Relaxed point defects in Cu2HgSnSe4 (I-42m)

Each is one defect in a periodic cell, named by the atoms that it adds and removes. Nearby atoms may have rearranged, and its site needn't be the most stable one. Unless it was free, the lattice is the bulk crystal's, which may come from another functional.

One Se vacancy (Cu12Hg6Se23Sn6, charge -2), relaxed in r2SCAN:
47
Lattice="2.932 -8.796 -5.741 2.932 8.796 -5.741 8.796 -2.932 5.741" pbc="T T T"
Hg 5.861 0.043 -11.429
Cu 5.867 -2.888 -8.531
Se 7.332 -4.418 -7.346
Se 10.334 -1.444 -7.272
Se 4.5 -1.345 -7.285
Se 4.434 4.467 -7.27
Sn 6.133 0.229 -5.788
Sn 5.876 -5.833 -5.746
Hg 8.696 -2.857 -5.599
Sn 11.689 0.097 -5.645
Hg 2.986 2.824 -5.634
Sn 5.928 5.832 -5.608
Se 7.436 -7.221 -4.188
Se 4.488 -4.305 -4.18
Se 10.178 1.52 -4.215
Se 7.387 4.31 -4.226
Se 10.318 -4.387 -4.051
Se 7.218 -1.444 -3.97
Se 13.172 -1.364 -4.044
Se 4.464 1.372 -4.021
Se 4.47 7.355 -4.033
Cu 6.196 -8.891 -3.055
Cu 2.833 -5.551 -3.062
Cu 8.833 0.014 -2.922
Cu 11.659 2.848 -2.867
Cu 5.899 2.973 -2.901
Cu 8.72 5.79 -2.888
Cu 11.75 -2.896 -2.769
Cu 2.947 -0.054 -2.813
Cu 8.799 -5.753 -2.739
Cu 5.962 -3.039 -2.665
Hg 5.028 -6.725 -1.771
Se 10.226 -7.381 -1.597
Se 4.36 -1.563 -1.579
Se 10.208 -1.482 -1.569
Se 1.523 1.509 -1.615
Se 7.427 1.545 -1.629
Se 10.23 4.361 -1.578
Se 7.266 -4.546 -1.363
Hg 11.689 -5.704 -0.067
Hg 5.972 -0.045 -0.059
Sn 8.753 -2.992 -0.003
Sn 8.79 2.959 0.062
Se 10.173 -4.369 1.699
Se 7.371 -1.539 1.673
Se 10.251 1.542 1.658
Cu 8.809 0.006 2.873

One Se vacancy (Cu12Hg6Se23Sn6, charge -1, atomic moments summing to 0.8 μB), relaxed in r2SCAN:
47
Lattice="2.932 -8.796 -5.741 2.932 8.796 -5.741 8.796 -2.932 5.741" pbc="T T T"
Hg 5.86 0.034 -11.436
Cu 5.878 -2.879 -8.526
Hg 7.849 1.964 -7.49
Se 7.339 -4.415 -7.346
Se 10.333 -1.432 -7.284
Se 4.523 -1.347 -7.269
Se 4.425 4.46 -7.27
Sn 5.887 -5.847 -5.758
Sn 6.092 0.196 -5.745
Hg 8.735 -2.872 -5.617
Sn 11.684 0.094 -5.638
Hg 2.947 2.843 -5.632
Sn 5.936 5.825 -5.633
Se 7.413 -7.216 -4.158
Se 10.183 1.535 -4.214
Se 7.398 4.324 -4.23
Se 10.336 -4.388 -4.051
Se 4.509 -4.349 -4.14
Se 13.171 -1.38 -4.05
Se 4.476 7.339 -4.061
Se 7.268 -1.413 -3.984
Se 4.473 1.4 -4.027
Cu 6.171 -8.898 -3.068
Cu 2.815 -5.564 -3.057
Cu 8.861 0.035 -2.89
Cu 11.661 2.856 -2.855
Cu 5.912 2.99 -2.898
Cu 8.723 5.804 -2.883
Cu 8.826 -5.769 -2.754
Cu 2.933 -0.032 -2.841
Cu 5.961 -2.986 -2.707
Cu 11.763 -2.905 -2.741
Se 10.232 -7.381 -1.584
Se 4.36 -1.531 -1.593
Se 10.195 -1.507 -1.558
Se 1.518 1.515 -1.626
Se 7.417 1.553 -1.62
Se 10.229 4.369 -1.587
Se 7.272 -4.513 -1.443
Hg 11.708 -5.742 -0.024
Sn 8.734 -3.001 0.01
Hg 5.973 -0.035 -0.043
Sn 8.803 2.966 0.056
Se 10.174 -4.373 1.687
Se 7.369 -1.535 1.671
Se 10.25 1.551 1.668
Cu 8.801 0.014 2.873

One Hg vacancy (Cu12Hg5Se24Sn6, charge -2), relaxed in r2SCAN:
47
Lattice="2.932 -8.796 -5.741 2.932 8.796 -5.741 8.796 -2.932 5.741" pbc="T T T"
Cu 5.909 -2.887 -8.722
Cu 8.754 -0.075 -8.684
Cu 5.803 2.88 -8.682
Se 7.254 -4.426 -7.383
Se 4.45 -1.424 -7.397
Se 10.322 -1.403 -7.382
Se 7.293 1.408 -7.395
Se 4.471 4.448 -7.381
Sn 5.803 -5.918 -5.804
Hg 8.818 -2.944 -5.777
Sn 5.854 0.011 -5.754
Hg 2.942 2.972 -5.755
Sn 11.777 -0.063 -5.672
Hg 8.775 2.92 -5.726
Sn 5.793 5.914 -5.667
Se 13.256 -1.536 -4.256
Se 4.324 7.409 -4.271
Se 7.261 -7.277 -4.124
Se 4.447 -4.457 -4.122
Se 10.314 -4.461 -4.128
Se 7.284 -1.418 -4.126
Se 4.424 1.414 -4.102
Se 10.332 1.448 -4.102
Se 7.305 4.471 -4.102
Cu 11.775 -2.888 -2.952
Cu 8.8 -5.892 -2.871
Cu 5.858 -2.937 -2.858
Cu 8.807 0.009 -2.873
Cu 5.854 2.953 -2.871
Cu 2.877 0.047 -2.789
Cu 11.684 2.987 -2.785
Cu 8.858 5.81 -2.785
Se 10.218 -7.409 -1.616
Se 7.386 -4.357 -1.624
Se 4.338 -1.53 -1.604
Se 10.238 -1.527 -1.644
Se 7.379 1.527 -1.618
Se 1.406 1.394 -1.477
Se 10.351 4.473 -1.468
Sn 8.872 2.996 -0.057
Hg 11.727 -5.867 -0.015
Sn 8.798 -2.92 0.014
Hg 5.857 0.008 -0.002
Se 10.224 -4.35 1.637
Se 7.374 -1.506 1.642
Se 10.189 1.5 1.628
Cu 8.87 -0.068 2.94

One Sn vacancy (Cu12Hg6Se24Sn5, charge -4), loosely relaxed in r2SCAN:
47
Lattice="2.932 -8.796 -5.741 2.932 8.796 -5.741 8.796 -2.932 5.741" pbc="T T T"
Hg 5.862 0.025 -11.434
Cu 8.711 0.059 -8.565
Cu 5.756 -2.866 -8.524
Cu 5.942 2.865 -8.55
Se 7.289 -4.427 -7.376
Se 10.271 -1.425 -7.372
Se 4.443 4.41 -7.355
Se 4.641 -1.197 -7.285
Se 7.105 1.235 -7.302
Hg 3.197 -2.741 -5.917
Hg 8.606 2.735 -5.931
Sn 5.851 -5.809 -5.744
Sn 5.866 5.849 -5.742
Hg 8.541 -2.754 -5.574
Hg 3.125 2.691 -5.582
Se 7.105 -1.226 -4.186
Se 4.615 1.25 -4.153
Se 7.277 -7.28 -4.136
Se 4.425 -4.419 -4.104
Se 10.295 -4.382 -4.15
Se 13.12 -1.387 -4.103
Se 10.285 1.422 -4.13
Se 7.292 4.413 -4.124
Se 4.439 7.257 -4.1
Cu 8.804 -5.839 -2.887
Cu 5.986 -2.888 -2.933
Cu 8.753 -0.088 -2.944
Cu 2.979 0.058 -2.936
Cu 5.792 2.884 -2.924
Cu 11.739 2.905 -2.87
Cu 8.775 5.858 -2.861
Cu 11.798 -2.998 -2.807
Se 4.355 -1.547 -1.658
Se 7.412 1.519 -1.671
Se 10.233 -7.332 -1.595
Se 7.365 -4.376 -1.58
Se 10.244 -1.505 -1.623
Se 1.503 1.509 -1.619
Se 10.219 4.337 -1.599
Hg 5.851 0.036 -0.068
Sn 8.771 -8.786 -0.022
Sn 8.837 -2.945 -0.014
Sn 8.766 2.917 0.041
Se 10.235 -4.372 1.624
Se 7.371 -1.51 1.604
Se 10.255 1.503 1.593
Cu 8.789 0.029 2.865

One Sn vacancy (Cu12Hg6Se24Sn5, charge -2, atomic moments summing to 1.6 μB), relaxed in r2SCAN:
47
Lattice="2.932 -8.796 -5.741 2.932 8.796 -5.741 8.796 -2.932 5.741" pbc="T T T"
Hg 5.86 0.013 -11.451
Cu 5.747 -2.88 -8.567
Cu 8.728 0.075 -8.566
Cu 5.945 2.883 -8.537
Se 7.268 -4.409 -7.38
Se 10.273 -1.42 -7.375
Se 4.43 4.405 -7.36
Se 4.63 -1.235 -7.302
Se 7.115 1.247 -7.306
Hg 3.157 -2.736 -5.902
Hg 8.616 2.744 -5.925
Sn 5.858 -5.835 -5.743
Sn 5.853 5.834 -5.736
Hg 8.589 -2.733 -5.612
Hg 3.108 2.706 -5.595
Se 10.287 -4.384 -4.151
Se 7.284 -7.286 -4.126
Se 4.421 -4.432 -4.114
Se 13.132 -1.402 -4.106
Se 7.13 -1.271 -4.129
Se 4.597 1.28 -4.114
Se 10.28 1.432 -4.14
Se 7.297 4.412 -4.13
Se 4.44 7.27 -4.104
Cu 8.815 -5.834 -2.885
Cu 5.96 -2.923 -2.92
Cu 8.776 -0.082 -2.936
Cu 2.975 0.054 -2.909
Cu 5.787 2.917 -2.904
Cu 11.742 2.907 -2.872
Cu 8.771 5.868 -2.874
Cu 11.789 -3.008 -2.81
Se 10.233 -7.337 -1.598
Se 7.361 -4.383 -1.594
Se 4.35 -1.552 -1.639
Se 10.251 -1.516 -1.63
Se 1.503 1.51 -1.628
Se 7.407 1.531 -1.647
Se 10.223 4.351 -1.622
Hg 5.865 0.022 -0.056
Sn 8.778 -8.787 -0.015
Sn 8.819 -2.941 -0.009
Sn 8.789 2.941 0.022
Se 10.237 -4.371 1.614
Se 7.374 -1.504 1.611
Se 10.248 1.49 1.579
Cu 8.79 0.036 2.87

One Sn vacancy (Cu12Hg6Se24Sn5, charge -3, atomic moments summing to 0.8 μB), relaxed in r2SCAN:
47
Lattice="2.932 -8.796 -5.741 2.932 8.796 -5.741 8.796 -2.932 5.741" pbc="T T T"
Hg 5.87 0.027 -11.442
Cu 5.73 -2.874 -8.562
Cu 8.707 0.086 -8.574
Cu 5.954 2.858 -8.543
Se 7.27 -4.401 -7.381
Se 10.27 -1.411 -7.382
Se 4.443 4.399 -7.353
Se 4.615 -1.215 -7.305
Se 7.094 1.22 -7.277
Hg 3.186 -2.738 -5.895
Hg 8.599 2.74 -5.936
Sn 5.858 -5.819 -5.745
Sn 5.852 5.836 -5.727
Hg 8.559 -2.712 -5.619
Hg 3.135 2.679 -5.603
Se 10.272 -4.382 -4.175
Se 7.283 -7.283 -4.137
Se 4.42 -4.432 -4.109
Se 13.125 -1.39 -4.11
Se 7.125 -1.256 -4.118
Se 4.612 1.265 -4.101
Se 10.286 1.43 -4.137
Se 7.298 4.414 -4.123
Se 4.436 7.266 -4.103
Cu 8.812 -5.836 -2.888
Cu 11.783 -3.016 -2.851
Cu 5.968 -2.924 -2.92
Cu 8.78 -0.079 -2.93
Cu 2.978 0.048 -2.908
Cu 5.787 2.917 -2.899
Cu 11.741 2.901 -2.859
Cu 8.774 5.871 -2.869
Se 10.236 -7.329 -1.6
Se 7.368 -4.386 -1.584
Se 4.35 -1.563 -1.636
Se 10.258 -1.521 -1.633
Se 1.505 1.513 -1.626
Se 7.415 1.538 -1.65
Se 10.226 4.352 -1.611
Hg 5.859 0.028 -0.068
Sn 8.778 -8.783 -0.024
Sn 8.83 -2.947 -0.01
Sn 8.79 2.937 0.032
Se 10.234 -4.375 1.625
Se 7.376 -1.504 1.603
Se 10.253 1.485 1.572
Cu 8.789 0.036 2.869

One Sn vacancy (Cu12Hg6Se24Sn5, charge -1, atomic moments summing to 0.8 μB), relaxed in r2SCAN:
47
Lattice="2.932 -8.796 -5.741 2.932 8.796 -5.741 8.796 -2.932 5.741" pbc="T T T"
Hg 5.869 0.014 -11.447
Cu 5.74 -2.878 -8.566
Cu 8.729 0.082 -8.569
Cu 5.952 2.881 -8.536
Se 7.265 -4.402 -7.382
Se 10.267 -1.421 -7.377
Se 4.431 4.395 -7.358
Se 4.605 -1.238 -7.316
Se 7.116 1.245 -7.296
Hg 3.155 -2.734 -5.883
Hg 8.615 2.747 -5.915
Sn 5.856 -5.842 -5.748
Sn 5.85 5.831 -5.729
Hg 8.599 -2.733 -5.621
Hg 3.102 2.714 -5.595
Se 10.279 -4.394 -4.164
Se 7.284 -7.286 -4.128
Se 4.421 -4.436 -4.114
Se 13.134 -1.403 -4.109
Se 7.142 -1.277 -4.11
Se 4.595 1.284 -4.104
Se 10.284 1.436 -4.14
Se 7.296 4.411 -4.126
Se 4.437 7.27 -4.098
Cu 8.816 -5.832 -2.885
Cu 5.953 -2.92 -2.918
Cu 8.786 -0.079 -2.93
Cu 2.98 0.055 -2.904
Cu 5.784 2.92 -2.901
Cu 11.748 2.907 -2.868
Cu 8.771 5.872 -2.878
Cu 11.773 -3.013 -2.841
Se 10.237 -7.333 -1.604
Se 7.353 -4.387 -1.603
Se 4.346 -1.555 -1.628
Se 10.261 -1.523 -1.635
Se 1.501 1.506 -1.638
Se 7.407 1.534 -1.641
Se 10.231 4.36 -1.626
Hg 5.869 0.018 -0.053
Sn 8.781 -8.783 -0.02
Sn 8.813 -2.944 -0.011
Sn 8.802 2.944 0.009
Se 10.238 -4.372 1.611
Se 7.375 -1.504 1.609
Se 10.248 1.491 1.582
Cu 8.791 0.039 2.871

One interstitial Se atom (Cu12Hg6Se25Sn6, charge -2), loosely relaxed in r2SCAN:
49
Lattice="2.932 -8.796 -5.741 2.932 8.796 -5.741 8.796 -2.932 5.741" pbc="T T T"
Cu 8.782 -0.087 -8.608
Cu 5.958 -3.01 -8.526
Se 4.598 4.437 -7.522
Se 10.32 -1.466 -7.386
Se 4.491 -1.424 -7.402
Se 7.32 -4.547 -7.271
Se 7.311 1.316 -7.314
Sn 5.865 -5.952 -5.699
Hg 8.911 -3.066 -5.664
Sn 5.8 -0.038 -5.68
Hg 8.647 2.872 -5.588
Se 4.297 1.441 -4.258
Se 7.232 -1.54 -4.183
Se 10.344 1.337 -4.17
Se 11.664 -5.868 -4.131
Se 4.456 -4.467 -4.117
Se 13.14 -1.487 -4.077
Se 7.158 4.464 -4.083
Se 4.411 7.218 -4.089
Se 7.288 -7.338 -4.04
Se 9.891 -4.121 -3.47
Cu 8.813 -0.152 -3.065
Cu 3.041 -6.008 -2.915
Cu 5.749 2.813 -2.925
Cu 5.79 -2.909 -2.8
Cu 2.974 -0.005 -2.847
Cu 11.718 -2.773 -2.659
Cu 8.54 -5.909 -2.593
Se 7.394 1.383 -1.914
Se 10.396 4.251 -1.937
Se 10.246 -7.444 -1.693
Se 4.423 -1.411 -1.538
Se 10.187 -1.337 -1.511
Se 7.159 -4.351 -1.415
Se 1.503 1.254 -1.383
Sn 8.056 3.695 -0.77
Hg 11.712 0.38 -0.158
Hg 11.776 -5.921 -0.104
Sn 8.845 -8.858 -0.047
Sn 2.937 -2.872 -0.046
Sn 8.789 -2.892 0.002
Hg 6.123 0.278 0.046
Hg 11.427 5.562 0.06
Se 10.328 -4.332 1.513
Se 7.375 -1.475 1.632
Se 10.51 1.122 1.928
Cu 8.98 -5.975 2.617
Cu 5.89 -2.958 2.82
Cu 8.893 -0.285 3.046

One interstitial Se atom (Cu12Hg6Se25Sn6, charge -1, atomic moments summing to 0.8 μB), loosely relaxed in r2SCAN:
49
Lattice="2.932 -8.796 -5.741 2.932 8.796 -5.741 8.796 -2.932 5.741" pbc="T T T"
Cu 5.95 -3.044 -8.554
Cu 8.783 -0.07 -8.609
Se 4.552 4.446 -7.48
Se 10.336 -1.454 -7.408
Se 4.502 -1.443 -7.38
Se 7.324 -4.538 -7.289
Se 7.297 1.336 -7.331
Hg 2.967 -2.976 -5.811
Sn 11.751 -0.067 -5.757
Sn 5.85 -5.932 -5.696
Hg 8.924 -3.024 -5.705
Sn 5.825 -0.03 -5.687
Hg 8.66 2.875 -5.623
Se 7.248 -1.525 -4.178
Se 10.323 1.344 -4.157
Se 4.331 1.421 -4.221
Se 7.285 -7.328 -4.059
Se 11.74 -5.822 -4.141
Se 4.454 -4.452 -4.103
Se 13.156 -1.473 -4.084
Se 7.186 4.461 -4.093
Se 4.41 7.229 -4.088
Se 9.909 -4.116 -3.501
Cu 8.811 -0.15 -3.026
Cu 3.014 -5.957 -2.893
Cu 5.781 2.828 -2.919
Cu 5.815 -2.91 -2.803
Cu 2.959 -0.009 -2.848
Cu 11.735 -2.803 -2.683
Cu 8.588 -5.925 -2.634
Se 7.392 1.378 -1.872
Se 10.358 4.268 -1.914
Se 10.228 -7.452 -1.637
Se 4.4 -1.442 -1.557
Se 10.186 -1.39 -1.53
Se 7.185 -4.365 -1.446
Se 1.507 1.283 -1.41
Sn 8.043 3.675 -0.765
Hg 11.743 0.241 -0.129
Sn 2.929 -2.888 -0.029
Sn 8.77 -2.916 0.015
Hg 6.028 0.215 0.008
Hg 11.468 5.595 0.036
Se 10.296 -4.342 1.546
Se 7.386 -1.45 1.617
Se 10.486 1.12 1.906
Cu 8.942 -5.969 2.653
Cu 5.91 -2.946 2.794
Cu 8.872 -0.236 3.062

One interstitial Hg atom (Cu12Hg7Se24Sn6, charge +2), loosely relaxed in r2SCAN:
49
Lattice="2.932 -8.796 -5.741 2.932 8.796 -5.741 8.796 -2.932 5.741" pbc="T T T"
Cu 5.907 -2.855 -8.594
Cu 5.868 2.907 -8.589
Se 4.479 -1.361 -7.38
Se 10.334 -1.362 -7.403
Se 7.293 1.403 -7.375
Se 4.362 4.323 -7.388
Se 7.336 -4.327 -7.343
Hg 3.024 -8.673 -5.774
Hg 3.018 -2.912 -5.823
Hg 8.822 2.85 -5.757
Sn 5.834 -5.66 -5.743
Hg 8.839 -2.801 -5.722
Sn 5.888 0.016 -5.713
Hg 2.937 2.846 -5.67
Sn 5.744 5.662 -5.708
Se 4.476 7.307 -4.158
Se 4.395 -4.382 -4.063
Se 10.371 -4.334 -4.139
Se 7.327 -1.364 -4.062
Se 13.198 -1.408 -4.146
Se 4.464 1.387 -4.051
Se 10.365 1.413 -4.135
Se 7.315 4.384 -4.115
Se 7.25 -7.014 -3.979
Cu 5.888 -8.775 -2.919
Cu 6.026 -3.017 -2.936
Cu 11.788 -2.869 -2.874
Cu 5.776 3.003 -2.885
Cu 9.013 -5.794 -2.827
Cu 2.989 -0.062 -2.799
Cu 8.863 0.029 -2.835
Cu 8.707 5.797 -2.768
Se 10.327 -7.405 -1.664
Se 4.316 -1.784 -1.676
Se 7.524 1.744 -1.718
Se 10.37 4.435 -1.686
Se 7.443 -4.421 -1.615
Se 10.239 -1.53 -1.609
Se 1.64 1.58 -1.645
Sn 8.86 -8.774 -0.028
Sn 8.951 -3.099 -0.004
Sn 8.958 3.145 0.006
Hg 4.442 -0.058 0.107
Hg 7.389 0.076 0.116
Se 10.29 1.597 1.607
Se 10.339 -4.442 1.652
Se 7.526 -1.757 1.769
Cu 8.846 -5.895 2.841
Cu 8.899 0.017 2.769

One interstitial Sn atom (Cu12Hg6Se24Sn7, charge +2), loosely relaxed in r2SCAN:
49
Lattice="2.932 -8.796 -5.741 2.932 8.796 -5.741 8.796 -2.932 5.741" pbc="T T T"
Cu 5.945 -2.915 -8.589
Cu 8.777 0.04 -8.583
Cu 5.825 2.934 -8.549
Se 7.349 -4.425 -7.369
Se 4.513 -1.393 -7.406
Se 10.332 -1.348 -7.381
Se 7.305 1.47 -7.346
Se 4.43 4.436 -7.325
Hg 8.833 -2.863 -5.77
Hg 2.939 2.888 -5.752
Hg 2.948 -8.746 -5.687
Sn 5.749 -5.62 -5.746
Hg 3.063 -2.694 -5.663
Sn 5.914 0.013 -5.742
Sn 11.727 -0.004 -5.665
Hg 8.792 2.964 -5.695
Sn 5.849 5.82 -5.675
Se 7.108 -7.103 -4.082
Se 10.355 -4.387 -4.15
Se 7.327 -1.411 -4.111
Se 13.167 -1.419 -4.074
Se 4.472 1.419 -4.13
Se 10.343 1.474 -4.083
Se 4.479 7.327 -4.108
Se 4.352 -4.381 -4.045
Se 7.268 4.404 -4.05
Cu 6.028 -3.045 -2.957
Cu 8.852 0.003 -2.92
Cu 8.925 -5.867 -2.818
Cu 11.747 -2.933 -2.847
Cu 3.036 -0.01 -2.836
Cu 5.877 2.838 -2.784
Cu 8.705 5.811 -2.768
Se 4.377 -1.746 -1.741
Se 10.334 4.421 -1.674
Se 7.443 -4.411 -1.6
Se 10.241 -1.51 -1.648
Se 7.487 1.488 -1.633
Se 1.636 1.487 -1.55
Se 10.337 -7.376 -1.443
Hg 4.892 0.444 -0.583
Sn 8.932 3.068 -0.059
Sn 8.859 -2.945 -0.02
Sn 7.125 0.914 1.365
Se 10.293 1.55 1.631
Se 10.251 -4.31 1.66
Se 7.476 -1.713 1.769
Cu 8.878 -5.854 2.879
Cu 8.973 -0.059 2.975

One interstitial Sn atom (Cu12Hg6Se24Sn7, charge +1, atomic moments summing to 0.8 μB), loosely relaxed in r2SCAN:
49
Lattice="2.932 -8.796 -5.741 2.932 8.796 -5.741 8.796 -2.932 5.741" pbc="T T T"
Cu 5.944 -2.95 -8.556
Cu 8.758 -0.056 -8.489
Cu 5.866 2.944 -8.544
Se 4.523 -1.427 -7.356
Se 7.353 -4.419 -7.287
Se 10.364 -1.411 -7.346
Se 7.288 1.435 -7.302
Se 4.44 4.418 -7.304
Hg 3.087 -8.684 -5.678
Sn 5.795 -5.731 -5.683
Hg 8.841 -2.851 -5.69
Hg 2.99 -2.788 -5.694
Sn 5.895 0.006 -5.696
Hg 8.788 2.959 -5.68
Sn 5.87 5.796 -5.653
Se 4.362 -4.378 -4.077
Se 10.391 -4.4 -4.123
Se 7.327 -1.393 -4.051
Se 13.209 -1.421 -4.075
Se 4.451 1.421 -4.107
Se 10.401 1.46 -4.118
Se 4.473 7.285 -4.078
Se 7.249 4.354 -4.004
Se 7.004 -7.079 -3.833
Cu 8.886 -5.857 -2.857
Cu 5.987 -3.03 -2.923
Cu 8.994 -0.079 -2.949
Cu 11.818 -2.954 -2.836
Cu 2.961 -0.033 -2.832
Cu 8.75 5.765 -2.793
Cu 5.876 2.761 -2.624
Se 4.308 -1.796 -1.713
Se 7.795 1.588 -1.694
Se 7.428 -4.391 -1.591
Se 10.297 -1.564 -1.611
Se 1.559 1.597 -1.646
Se 10.431 4.49 -1.64
Se 10.294 -7.367 -1.534
Hg 4.828 0.731 -0.979
Sn 8.854 -8.804 0.047
Sn 8.825 -2.938 -0.008
Hg 11.717 0.001 0.005
Sn 9.047 3.121 -0.022
Sn 6.827 0.945 1.034
Se 10.227 -4.322 1.637
Se 7.382 -1.651 1.673
Se 10.289 1.553 1.651
Cu 8.803 0.008 2.828
Cu 8.88 -5.863 2.902

Se in place of one Cu atom (Cu11Hg6Se25Sn6, charge +3), relaxed in r2SCAN:
48
Lattice="2.932 -8.796 -5.741 2.932 8.796 -5.741 8.796 -2.932 5.741" pbc="T T T"
Cu 5.908 -2.946 -8.576
Se 7.378 -4.448 -7.396
Se 4.477 -1.461 -7.352
Se 10.294 -1.476 -7.395
Se 7.364 1.258 -7.375
Se 4.038 4.6 -7.222
Sn 5.952 -5.851 -5.773
Hg 8.733 2.782 -5.784
Hg 8.82 -2.921 -5.706
Sn 5.954 -0.077 -5.732
Hg 2.831 2.684 -5.522
Se 4.704 -4.197 -4.277
Se 12.969 -1.572 -4.184
Se 7.35 4.413 -4.156
Se 7.306 -7.309 -4.123
Se 10.286 -4.476 -4.085
Se 4.565 1.382 -4.069
Se 10.317 1.445 -4.084
Se 4.486 7.228 -4.113
Se 7.378 -1.423 -4.049
Se 2.35 -5.408 -3.317
Cu 5.931 -8.849 -2.898
Cu 2.951 0.03 -2.869
Cu 5.97 2.946 -2.858
Cu 8.795 -5.904 -2.846
Cu 11.679 -3.06 -2.76
Cu 6.011 -2.878 -2.758
Cu 8.87 0.022 -2.838
Se 4.353 -1.535 -1.652
Se 1.533 1.548 -1.657
Se 10.24 -7.394 -1.609
Se 7.372 -4.436 -1.575
Se 10.217 -1.544 -1.582
Se 7.411 1.49 -1.608
Se 10.137 4.477 -1.556
Hg 0.215 -0.087 -0.077
Sn 8.718 -8.768 -0.049
Hg 11.648 -5.807 -0.009
Sn 2.968 -2.983 -0.018
Sn 8.761 -2.966 0.008
Hg 5.865 -0.013 -0.022
Sn 8.8 2.93 0.033
Se 7.386 -1.49 1.619
Se 10.208 -4.318 1.651
Se 10.241 1.527 1.666
Cu 8.628 -5.68 2.848
Cu 5.859 -2.9 2.8
Cu 8.799 0.017 2.855

Se in place of one Cu atom (Cu11Hg6Se25Sn6, charge +1), relaxed in r2SCAN:
48
Lattice="2.932 -8.796 -5.741 2.932 8.796 -5.741 8.796 -2.932 5.741" pbc="T T T"
Cu 5.857 -2.973 -8.614
Se 7.251 -4.491 -7.365
Se 4.42 -1.469 -7.399
Se 10.297 -1.52 -7.419
Se 4.245 4.646 -7.32
Se 7.603 1.148 -7.224
Sn 5.817 -5.921 -5.761
Hg 8.809 -3.003 -5.768
Hg 14.545 -2.871 -5.738
Sn 5.85 -0.073 -5.744
Sn 11.665 -0.099 -5.747
Se 4.594 -4.16 -4.177
Se 4.353 7.288 -4.152
Se 7.258 -7.283 -4.111
Se 10.255 -4.53 -4.12
Se 13.037 -1.475 -4.135
Se 7.372 -1.408 -4.143
Se 4.469 1.424 -4.148
Se 10.323 1.397 -4.125
Se 7.224 4.437 -4.117
Cu 5.947 -8.962 -3.023
Cu 11.687 -3.024 -2.934
Cu 2.957 0.018 -2.891
Cu 8.834 0.001 -2.865
Cu 8.795 5.813 -2.917
Cu 8.768 -5.921 -2.832
Cu 6.02 -2.799 -2.795
Cu 5.855 2.911 -2.842
Se 3.417 -5.392 -2.359
Se 10.225 -1.559 -1.672
Se 7.383 1.49 -1.656
Se 10.174 -7.47 -1.635
Se 7.398 -4.361 -1.611
Se 4.374 -1.476 -1.631
Se 1.48 1.461 -1.648
Se 10.184 4.342 -1.639
Hg 11.512 -5.794 -0.122
Sn 2.931 -2.862 0.012
Sn 8.773 -2.888 -0.001
Hg 11.641 -0.101 0.026
Hg 5.877 0.056 -0.002
Sn 8.781 2.903 -0.009
Hg 5.911 -5.785 0.083
Se 10.209 -4.297 1.626
Se 7.337 -1.504 1.619
Se 10.208 1.482 1.623
Cu 8.695 -5.775 2.76
Cu 8.799 -0.04 2.862

Cu in place of one Se atom (Cu13Hg6Se23Sn6, charge +1), relaxed in r2SCAN:
48
Lattice="2.932 -8.796 -5.741 2.932 8.796 -5.741 8.796 -2.932 5.741" pbc="T T T"
Cu 5.872 -2.88 -8.533
Se 7.368 -4.384 -7.382
Se 10.311 -1.448 -7.328
Se 4.604 -1.302 -7.263
Se 4.389 4.422 -7.333
Hg 8.314 2.406 -6.083
Sn 5.911 -5.833 -5.856
Sn 6.165 0.286 -5.78
Hg 2.935 -8.763 -5.75
Sn 11.71 0.034 -5.697
Sn 5.88 5.828 -5.734
Hg 8.748 -2.871 -5.617
Hg 2.913 2.86 -5.626
Se 10.207 1.452 -4.164
Se 7.361 4.374 -4.216
Se 7.304 -7.191 -4.092
Se 4.529 -4.476 -4.077
Se 13.127 -1.457 -4.074
Se 4.512 1.424 -4.082
Se 4.442 7.295 -4.112
Se 10.318 -4.393 -4.045
Se 7.255 -1.377 -4.04
Cu 6.107 -8.955 -3.114
Cu 2.768 -5.667 -3.085
Cu 5.159 -6.601 -2.923
Cu 2.948 0.017 -2.911
Cu 11.665 2.899 -2.891
Cu 5.912 2.983 -2.894
Cu 8.769 5.799 -2.859
Cu 8.831 -5.782 -2.759
Cu 5.917 -2.927 -2.771
Cu 8.798 0.018 -2.822
Cu 11.753 -2.959 -2.703
Se 1.515 1.515 -1.671
Se 10.246 -7.356 -1.585
Se 4.336 -1.501 -1.63
Se 10.187 -1.523 -1.552
Se 7.369 1.551 -1.589
Se 10.214 4.336 -1.587
Se 7.266 -4.448 -1.505
Hg 11.709 -5.671 -0.065
Hg 5.98 -0.111 -0.059
Sn 8.744 -2.97 0.049
Sn 8.787 2.953 0.075
Se 10.197 -4.362 1.686
Se 7.362 -1.518 1.696
Se 10.247 1.555 1.68
Cu 8.791 0.032 2.873

Cu in place of one Se atom (Cu13Hg6Se23Sn6, charge -1), loosely relaxed in r2SCAN:
48
Lattice="2.932 -8.796 -5.741 2.932 8.796 -5.741 8.796 -2.932 5.741" pbc="T T T"
Se 7.24 -1.197 -9.459
Cu 5.787 -2.896 -8.439
Cu 6.907 0.896 -8.178
Se 7.328 -4.431 -7.379
Se 10.392 -1.515 -7.275
Se 4.453 4.536 -7.287
Se 4.234 -1.569 -7.181
Hg 8.331 2.37 -6.652
Sn 5.899 0.058 -5.957
Sn 5.911 -5.852 -5.732
Hg 2.995 2.928 -5.691
Hg 8.724 -2.889 -5.647
Sn 11.739 -0.009 -5.587
Sn 5.888 6.002 -5.551
Se 10.184 1.53 -4.27
Se 7.406 4.333 -4.3
Se 7.451 -7.212 -4.139
Se 4.539 -4.415 -4.053
Se 10.319 -4.392 -4.067
Se 7.213 -1.347 -4.12
Se 4.514 1.399 -4.146
Se 13.267 -1.473 -3.921
Cu 8.828 0.051 -2.956
Cu 5.921 3.009 -2.966
Cu 8.76 5.765 -2.954
Cu 6.264 -8.834 -2.935
Cu 2.869 -5.636 -2.935
Cu 2.99 0.022 -2.871
Cu 11.645 2.84 -2.878
Cu 8.859 -5.78 -2.724
Cu 5.979 -2.901 -2.745
Cu 11.734 -2.938 -2.719
Se 7.411 1.57 -1.651
Se 10.207 -7.436 -1.559
Se 4.385 -1.492 -1.631
Se 10.22 -1.431 -1.606
Se 1.543 1.529 -1.63
Se 10.235 4.357 -1.587
Se 7.383 -4.363 -1.499
Hg 5.964 -0.016 -0.089
Sn 8.816 -2.907 0.011
Hg 0.043 0.002 -0.015
Sn 8.791 2.961 0.049
Hg 11.573 -5.939 0.167
Se 7.375 -1.505 1.646
Se 10.155 -4.319 1.732
Se 10.247 1.545 1.652
Cu 8.806 0.02 2.871
